Relaxed point defects in Y3C2 (C2/m)

Each is one defect in a periodic cell, named by the atoms that it adds and removes. Nearby atoms may have rearranged, and its site needn't be the most stable one. Unless it was free, the lattice is the bulk crystal's, which may come from another functional.

O in place of one C atom (C23OY36, net moment 10 μB), relaxed in r2SCAN:
60
Lattice="0 10.9543 0 -7.392 -5.4771 -5.9762 -18.8792 -21.9086 -0.041" pbc="T T T"
Y -15.882 -12.777 -4.498
Y -15.882 -9.132 -4.498
Y -15.875 -5.477 -4.488
Y -6.435 -3.637 -4.462
Y -6.453 0 -4.478
Y -6.435 3.637 -4.462
Y -18.798 -18.25 -4.364
Y -18.798 -14.613 -4.364
Y -18.796 -10.954 -4.361
Y -9.377 -1.833 -4.351
Y -9.377 1.833 -4.351
Y -22.013 -20.069 -4.285
Y -22.003 -16.431 -4.26
Y -22.013 -12.794 -4.285
Y -12.581 -10.954 -4.277
Y -12.573 -7.286 -4.256
Y -9.416 -5.477 -4.33
Y -12.573 -3.669 -4.256
C -21.034 -21.909 -3.051
C -11.611 -9.135 -3.072
C -11.611 -1.82 -3.072
C -21.046 -18.277 -3.045
C -17.865 -16.431 -3.019
C -21.046 -14.586 -3.045
C -17.859 -12.753 -2.969
C -14.68 -10.954 -2.984
C -17.859 -9.156 -2.969
C -8.412 -7.275 -3.048
C -11.591 -5.477 -3.033
C -8.412 -3.679 -3.048
C -5.225 -1.846 -2.972
C -8.406 0 -2.998
C -5.225 1.846 -2.972
C -5.237 5.477 -2.966
C -14.66 -14.612 -2.945
C -14.66 -7.297 -2.945
Y -13.699 -12.763 -1.761
Y -13.699 -9.146 -1.761
Y -4.269 0 -1.757
Y -16.894 -18.264 -1.666
Y -16.894 -14.599 -1.666
Y -16.855 -10.954 -1.688
Y -13.69 -5.477 -1.74
Y -7.475 -5.477 -1.656
Y -4.258 -3.637 -1.732
Y -7.473 -1.818 -1.654
Y -7.473 1.818 -1.654
Y -4.258 3.637 -1.732
Y -19.836 -20.068 -1.555
Y -19.836 -12.795 -1.555
Y -19.818 -16.431 -1.539
Y -10.396 -10.954 -1.529
Y -10.389 -7.3 -1.519
Y -10.389 -3.654 -1.519
C -9.44 -9.114 -0.021
C -9.44 -5.477 -0.021
C -9.44 -1.84 -0.021
O 0 0 0
C 0 3.606 0
C 0 7.348 0
